Relaxed crystal structures

BaV4C4 (P-42m), relaxed in r2SCAN:
{"group": "P-42m", "cell": {"a": 4.07, "c": 7.773}, "sites": [["Ba", "1c", 0, 0, 0.5], ["V", "4n", 0.2519, 0.2519, 0.1206], ["C", "4n", 0.2493, 0.2493, 0.8564]]}

BaV4C4 (Cmmm), relaxed in r2SCAN:
{"group": "Cmmm", "cell": {"a": 4.062, "b": 15.493, "c": 4.06}, "sites": [["Ba", "2a", 0, 0, 0], ["C", "4i", 0, 0.1832, 0], ["C", "4j", 0, 0.3298, 0.5], ["V", "4i", 0, 0.3108, 0], ["V", "4j", 0, 0.1887, 0.5]]}

CsV4C4 (Cmmm), relaxed in r2SCAN:
{"group": "Cmmm", "cell": {"a": 4.058, "b": 17.082, "c": 4.056}, "sites": [["Cs", "2a", 0, 0, 0], ["C", "4i", 0, 0.1879, 0], ["C", "4j", 0, 0.3176, 0.5], ["V", "4i", 0, 0.3052, 0], ["V", "4j", 0, 0.1949, 0.5]]}

CsV4C4 (Cmmm), relaxed in r2SCAN:
{"group": "Cmmm", "cell": {"a": 4.057, "b": 16.499, "c": 4.059}, "sites": [["Cs", "2a", 0, 0, 0], ["V", "4i", 0, 0.1947, 0], ["V", "4j", 0, 0.3075, 0.5], ["C", "4i", 0, 0.3187, 0], ["C", "4j", 0, 0.1842, 0.5]]}
